Relaxed surfaces of MnNi (P21/m)

Miller indices refer to the conventional cell with roughly a = 19.1 Å, b = 4.1 Å, c = 5.1 Å, beta = 92.5°. A slab's termination, or an adsorbate's site, needn't be the most stable one. Unless it was free, the lattice is the bulk crystal's, which may come from another functional.

A (100) slab (32 Mn and 32 Ni atoms), relaxed in r2SCAN:
64
Lattice="4.1259 0 0 0 5.0461 0 0 0 51.17" pbc="T T F"
Mn 1.031 0.986 7.126
Ni 1.031 3.494 7.372
Ni 3.094 0.11 8.326
Mn 3.094 2.62 8.254
Ni 1.031 1.805 9.511
Mn 1.031 4.339 9.522
Mn 3.094 0.943 10.68
Ni 3.094 3.459 10.706
Ni 1.031 0.107 11.9
Mn 1.031 2.626 11.881
Ni 3.094 1.778 13.085
Mn 3.094 4.301 13.078
Mn 1.031 0.939 14.275
Ni 1.031 3.46 14.274
Ni 3.094 0.094 15.47
Mn 3.094 2.617 15.468
Ni 1.031 1.776 16.662
Mn 1.031 4.299 16.66
Mn 3.094 0.935 17.858
Ni 3.094 3.458 17.855
Ni 1.031 0.092 19.045
Mn 1.031 2.615 19.049
Ni 3.094 1.775 20.244
Mn 3.094 4.296 20.245
Mn 1.031 0.926 21.439
Ni 1.031 3.454 21.425
Ni 3.094 0.09 22.627
Mn 3.094 2.619 22.642
Ni 1.031 1.741 23.778
Mn 1.031 4.248 23.822
Mn 3.094 1.003 24.977
Ni 3.094 3.51 24.993
Mn 1.031 0.106 26.194
Ni 1.031 2.645 26.177
Mn 3.094 1.907 27.348
Ni 3.094 4.414 27.392
Ni 1.031 1.019 28.544
Mn 1.031 3.536 28.529
Mn 3.094 0.183 29.732
Ni 3.094 2.702 29.745
Mn 1.031 1.86 30.926
Ni 1.031 4.381 30.926
Ni 3.094 1.018 32.125
Mn 3.094 3.541 32.121
Mn 1.031 0.175 33.312
Ni 1.031 2.697 33.315
Mn 3.094 1.857 34.511
Ni 3.094 4.379 34.508
Ni 1.031 1.015 35.7
Mn 1.031 3.538 35.703
Mn 3.094 0.171 36.895
Ni 3.094 2.695 36.896
Mn 1.031 1.855 38.092
Ni 1.031 4.378 38.085
Ni 3.094 1.003 39.269
Mn 3.094 3.53 39.289
Mn 1.031 0.167 40.49
Ni 1.031 2.697 40.464
Mn 3.094 1.817 41.647
Ni 3.094 4.351 41.659
Ni 1.031 1 42.844
Mn 1.031 3.536 42.916
Ni 3.094 2.663 43.798
Mn 3.094 0.124 44.044
